Relaxed surfaces of Pd33Se4 (P4/mmm)

Miller indices refer to the conventional cell with roughly a = 3.9 Å, c = 36.6 Å. A slab's termination, or an adsorbate's site, needn't be the most stable one. Unless it was free, the lattice is the bulk crystal's, which may come from another functional.

A (105) slab (99 Pd and 12 Se atoms, net moment 11.6 μB), relaxed in r2SCAN+rVV10 with the first 39 atoms held:
111
Lattice="3.9304 0 0 0 41.6561 0 0 0 24.097" pbc="T T F"
Pd 0 38.491 10.026
Pd 0 27.077 10.606
Pd 0 2.233 10.686
Se 0 10.63 10.721
Pd 1.965 14.716 10.678
Se 1.965 31.458 10.721
Pd 1.965 6.543 10.763
Pd 0 19.027 10.756
Pd 0 35.839 10.836
Pd 0 24.425 11.415
Pd 1.965 12.005 11.457
Pd 1.965 28.809 11.532
Pd 0 41.244 11.499
Pd 1.965 3.958 11.608
Pd 0 16.375 11.566
Pd 0 33.18 11.642
Pd 0 8.327 11.717
Pd 1.965 20.745 11.675
Pd 1.965 37.563 11.759
Pd 0 13.723 12.376
Se 0 22.122 12.412
Pd 1.965 26.197 12.364
Pd 1.965 1.37 12.453
Pd 0 5.682 12.531
Pd 1.965 18.035 12.454
Pd 0 30.531 12.453
Pd 1.965 34.864 12.543
Se 0 38.939 12.495
Pd 1.965 23.498 13.148
Pd 0 11.078 13.189
Pd 1.965 40.316 13.232
Pd 0 3.03 13.341
Pd 1.965 15.448 13.299
Pd 0 27.882 13.265
Pd 0 19.818 13.408
Pd 1.965 32.252 13.375
Pd 1.965 7.4 13.45
Pd 0 36.636 13.491
Pd 0 25.223 14.071
Se 0 12.526 7.295
Pd 0 28.968 7.314
Pd 0 4.174 7.388
Pd 1.965 8.403 7.444
Pd 1.965 16.578 7.362
Pd 0 20.859 7.48
Se 1.965 33.612 7.483
Pd 0 37.735 7.494
Pd 1.965 13.867 7.96
Pd 0 26.368 7.983
Pd 1.965 30.657 8.048
Pd 0 1.536 8.07
Pd 1.965 5.815 8.142
Pd 0 18.21 8.129
Pd 0 35.122 8.098
Pd 0 10.236 8.219
Pd 1.965 22.588 8.308
Pd 1.965 39.41 8.35
Pd 0 32.407 8.534
Se 0 24.043 8.73
Se 0 40.847 8.821
Pd 0 15.54 8.893
Pd 1.965 28.068 8.905
Pd 1.965 3.203 8.958
Pd 0 7.515 9.031
Pd 1.965 19.857 8.993
Pd 1.965 36.688 9.064
Pd 1.965 0.482 9.747
Pd 0 12.921 9.725
Pd 1.965 25.336 9.662
Pd 0 29.869 9.831
Pd 0 4.884 9.921
Pd 1.965 17.295 9.878
Pd 1.965 34.04 9.92
Pd 1.965 9.273 10.01
Pd 0 21.721 10.005
Pd 0 0.417 14.113
Pd 1.965 12.853 14.096
Se 1.965 29.184 14.103
Pd 1.965 4.734 14.202
Pd 0 17.148 14.159
Pd 0 34.038 14.231
Se 0 8.741 14.255
Pd 1.965 10.195 14.931
Pd 0 22.627 14.89
Pd 0 39.501 14.987
Pd 1.965 2.171 15.13
Pd 0 14.542 15.068
Pd 1.965 26.904 15.096
Pd 0 31.5 15.09
Pd 0 6.499 15.249
Pd 1.965 18.839 15.155
Pd 1.965 35.749 15.254
Pd 0 11.88 15.831
Pd 1.965 24.276 15.835
Pd 1.965 16.154 15.917
Pd 1.965 41.197 15.894
Pd 0 3.827 15.96
Se 0 20.135 16.007
Pd 1.965 33.048 15.986
Pd 0 28.489 16.107
Se 0 37.062 16.069
Pd 1.965 21.541 16.281
Pd 1.965 30.258 16.257
Pd 1.965 38.46 16.424
Pd 0 9.176 16.563
Pd 1.965 13.548 16.625
Pd 0 1.175 16.669
Pd 1.965 5.472 16.728
Pd 0 25.842 16.665
Pd 0 17.776 16.766
Pd 0 34.68 16.835
